Relaxed surfaces of BeSe (P63/mmc)

Miller indices refer to the conventional cell with roughly a = 3.5 Å, c = 5.5 Å. A slab's termination, or an adsorbate's site, needn't be the most stable one. Unless it was free, the lattice is the bulk crystal's, which may come from another functional.

A (11-20) slab (14 Be and 14 Se atoms), relaxed in r2SCAN+rVV10 with the first 12 atoms held:
28
Lattice="5.5373 0 0 0 6.0699 0 0 0 24.4133" pbc="T T F"
Se 1.384 1.012 10.454
Be 0 3.035 10.454
Be 2.769 3.035 10.454
Se 4.153 5.058 10.454
Be 0 0 12.207
Be 2.769 0 12.207
Se 4.153 2.023 12.207
Se 1.384 4.047 12.207
Se 1.384 1.012 13.959
Be 0 3.035 13.959
Be 2.769 3.035 13.959
Se 4.153 5.058 13.959
Se 1.384 1.35 6.631
Se 4.153 4.72 6.631
Be 0 3.035 7.312
Be 2.769 3.035 7.312
Be 0 0 8.452
Be 2.769 0 8.452
Se 4.153 1.927 8.722
Se 1.384 4.142 8.722
Se 4.153 1.927 15.692
Se 1.384 4.142 15.692
Be 0 0 15.961
Be 2.769 0 15.961
Be 0 3.035 17.101
Be 2.769 3.035 17.101
Se 1.384 1.35 17.782
Se 4.153 4.72 17.782

A (21-30) slab (18 Be and 18 Se atoms), relaxed in r2SCAN+rVV10 with the first 12 atoms held:
36
Lattice="5.5373 0 0 0 9.2719 0 0 0 23.8415" pbc="T T F"
Se 1.384 7.947 10.391
Se 4.153 5.96 10.774
Be 0 3.974 11.156
Be 2.769 3.974 11.156
Se 1.384 1.987 11.538
Se 4.153 0 11.921
Be 0 7.285 12.303
Be 2.769 7.285 12.303
Se 1.384 5.298 12.685
Se 4.153 3.311 13.068
Be 0 1.325 13.45
Be 2.769 1.325 13.45
Se 4.153 3.456 6.325
Se 1.384 0.808 7.132
Be 2.951 2.393 7.628
Be 5.355 2.393 7.628
Se 4.153 7.916 7.74
Se 1.384 5.703 7.791
Be 0.013 0.101 8.76
Be 2.756 0.101 8.76
Be 2.809 6.765 9.108
Be 5.497 6.765 9.108
Se 1.384 3.818 9.267
Se 4.153 1.698 9.397
Se 1.384 8.516 14.154
Se 4.153 6.275 14.506
Se 1.384 2.455 15.17
Be 2.815 4.744 15.625
Be 5.491 4.744 15.625
Be 3.181 1.408 15.706
Be 5.125 1.408 15.706
Be 2.794 7.6 15.697
Be 5.512 7.6 15.697
Se 4.153 3.43 16.781
Se 1.384 6.069 16.811
Se 4.153 8.935 16.988
